Relaxed crystal structures

CdZnAs4 (F222), relaxed in r2SCAN+rVV10:
{"group": "F222", "cell": {"a": 11.284, "b": 10.767, "c": 4.529}, "sites": [["Cd", "4a", 0, 0, 0], ["Zn", "4c", 0.25, 0.25, 0.25], ["As", "16k", 0.1564, 0.1021, 0.6141]]}

CdZnHf2N4 (R3m), relaxed in r2SCAN+rVV10:
{"group": "R3m", "cell": {"a": 3.261, "c": 32.153}, "sites": [["Cd", "3a", 0, 0, 0], ["Zn", "3a", 0, 0, 0.8269], ["Hf", "3a", 0, 0, 0.4201], ["Hf", "3a", 0, 0, 0.5836], ["N", "3a", 0, 0, 0.721], ["N", "3a", 0, 0, 0.1264], ["N", "3a", 0, 0, 0.8856], ["N", "3a", 0, 0, 0.2894]]}

MgCdHf2N4 (R3m), relaxed in r2SCAN+rVV10:
{"group": "R3m", "cell": {"a": 3.264, "c": 32.646}, "sites": [["Cd", "3a", 0, 0, 0], ["Mg", "3a", 0, 0, 0.8274], ["Hf", "3a", 0, 0, 0.419], ["Hf", "3a", 0, 0, 0.5851], ["N", "3a", 0, 0, 0.7213], ["N", "3a", 0, 0, 0.1265], ["N", "3a", 0, 0, 0.8878], ["N", "3a", 0, 0, 0.2909]]}

CdZnHf2N4 (R3m), relaxed in r2SCAN+rVV10:
{"group": "R3m", "cell": {"a": 3.279, "c": 34.454}, "sites": [["Cd", "3a", 0, 0, 0], ["Zn", "3a", 0, 0, 0.1583], ["Hf", "3a", 0, 0, 0.4228], ["Hf", "3a", 0, 0, 0.5758], ["N", "3a", 0, 0, 0.0599], ["N", "3a", 0, 0, 0.7924], ["N", "3a", 0, 0, 0.2126], ["N", "3a", 0, 0, 0.9423]]}

CdZnHf2N4 (P3m1), relaxed in r2SCAN+rVV10:
{"group": "P3m1", "cell": {"a": 3.269, "c": 11.004}, "sites": [["N", "1a", 0, 0, 0], ["Hf", "1c", "2/3", "1/3", 0.088], ["N", "1b", "1/3", "2/3", 0.2083], ["Zn", "1a", 0, 0, 0.3021], ["N", "1a", 0, 0, 0.4762], ["Hf", "1c", "2/3", "1/3", 0.5646], ["N", "1b", "1/3", "2/3", 0.6818], ["Cd", "1a", 0, 0, 0.8056]]}

K2CdZnP2 (Pmma), relaxed in r2SCAN+rVV10:
{"group": "Pmma", "cell": {"a": 9.937, "b": 4.204, "c": 7.321}, "sites": [["K", "2a", 0, 0, 0], ["K", "2d", 0, 0.5, 0.5], ["Zn", "2e", 0.25, 0, 0.3316], ["P", "2e", 0.25, 0, 0.6503], ["Cd", "2f", 0.25, 0.5, 0.8348], ["P", "2f", 0.25, 0.5, 0.1796]]}

CdZn(CN2)2 (P-4m2), relaxed in r2SCAN+rVV10:
{"group": "P-4m2", "cell": {"a": 3.464, "c": 9.605}, "sites": [["Zn", "1a", 0, 0, 0], ["Cd", "1c", 0.5, 0.5, 0.5], ["N", "2g", 0, 0.5, 0.1072], ["C", "2g", 0, 0.5, 0.2349], ["N", "2g", 0, 0.5, 0.3619]]}

CdZn(CN2)2 (I212121), relaxed in r2SCAN+rVV10:
{"group": "I2_12_12_1", "cell": {"a": 9.029, "b": 9.295, "c": 5.546}, "sites": [["Zn", "4a", 0.045, 0, 0.25], ["Cd", "4b", 0.25, 0.7081, 0], ["C", "4b", 0.25, 0.1692, 0], ["C", "4a", 0.5584, 0, 0.25], ["N", "8d", 0.1791, 0.8324, 0.3121], ["N", "8d", 0.9388, 0.9464, 0.9519]]}

K2CdZnP2 (Pmm2), relaxed in r2SCAN+rVV10:
{"group": "Pmm2", "cell": {"a": 4.189, "b": 5.048, "c": 7.303}, "sites": [["K", "1b", 0, 0.5, 0], ["K", "1d", 0.5, 0.5, 0.4898], ["Zn", "1a", 0, 0, 0.3257], ["P", "1a", 0, 0, 0.644], ["Cd", "1c", 0.5, 0, 0.8286], ["P", "1c", 0.5, 0, 0.1735]]}

LaCd2ZnP3 (P63/mmc), relaxed in r2SCAN+rVV10:
{"group": "P6_3/mmc", "cell": {"a": 4.161, "c": 21.395}, "sites": [["La", "2a", 0, 0, 0], ["Cd", "4f", "1/3", "2/3", 0.1299], ["Zn", "2d", "1/3", "2/3", 0.75], ["P", "2c", "1/3", "2/3", 0.25], ["P", "4f", "1/3", "2/3", 0.5809]]}

YCd2ZnP3 (P63/mmc), relaxed in PBEsol:
{"group": "P6_3/mmc", "cell": {"a": 4.059, "c": 20.912}, "sites": [["Y", "2a", 0, 0, 0], ["Cd", "4f", "1/3", "2/3", 0.1277], ["Zn", "2d", "1/3", "2/3", 0.75], ["P", "2c", "1/3", "2/3", 0.25], ["P", "4f", "1/3", "2/3", 0.5753]]}

LaCdZn2P3 (P63mc), relaxed in PBEsol:
{"group": "P6_3mc", "cell": {"a": 4.079, "c": 20.5}, "sites": [["La", "2a", 0, 0, 0], ["Cd", "2b", "1/3", "2/3", 0.135], ["Zn", "2b", "1/3", "2/3", 0.3752], ["Zn", "2b", "1/3", "2/3", 0.7651], ["P", "2b", "1/3", "2/3", 0.2586], ["P", "2b", "1/3", "2/3", 0.5826], ["P", "2b", "1/3", "2/3", 0.9131]]}

LaCd2ZnP3 (Cmcm), relaxed in PBEsol:
{"group": "Cmcm", "cell": {"a": 4.148, "b": 7.171, "c": 20.916}, "sites": [["La", "4a", 0, 0, 0], ["Cd", "8f", 0, 0.3372, 0.13], ["Zn", "4c", 0, 0.6045, 0.25], ["P", "4c", 0, 0.266, 0.25], ["P", "8f", 0, 0.3319, 0.5811]]}

YCdZn2P3 (Cmc21), relaxed in PBEsol:
{"group": "Cmc2_1", "cell": {"a": 4.005, "b": 6.917, "c": 20.101}, "sites": [["Y", "4a", 0, 0.0053, 0], ["Cd", "4a", 0, 0.3422, 0.1356], ["Zn", "4a", 0, 0.331, 0.3767], ["Zn", "4a", 0, 0.608, 0.2695], ["P", "4a", 0, 0.2703, 0.2588], ["P", "4a", 0, 0.6725, 0.0774], ["P", "4a", 0, 0.6633, 0.4167]]}

YCdZn2P3 (Cmc21), relaxed in r2SCAN+rVV10:
{"group": "Cmc2_1", "cell": {"a": 4.01, "b": 6.956, "c": 20.389}, "sites": [["Y", "4a", 0, -0.0053, 0], ["Cd", "4a", 0, 0.3245, 0.1364], ["Zn", "4a", 0, 0.336, 0.3762], ["Zn", "4a", 0, 0.7166, 0.2676], ["P", "4a", 0, 0.385, 0.2593], ["P", "4a", 0, 0.6608, 0.0777], ["P", "4a", 0, 0.6705, 0.4167]]}

LaCd2ZnP3 (Cmcm), relaxed in r2SCAN+rVV10:
{"group": "Cmcm", "cell": {"a": 4.163, "b": 7.202, "c": 21.321}, "sites": [["La", "4a", 0, 0, 0], ["Cd", "8f", 0, 0.3361, 0.1305], ["Zn", "4c", 0, 0.6238, 0.25], ["P", "4c", 0, 0.2869, 0.25], ["P", "8f", 0, 0.3324, 0.5813]]}
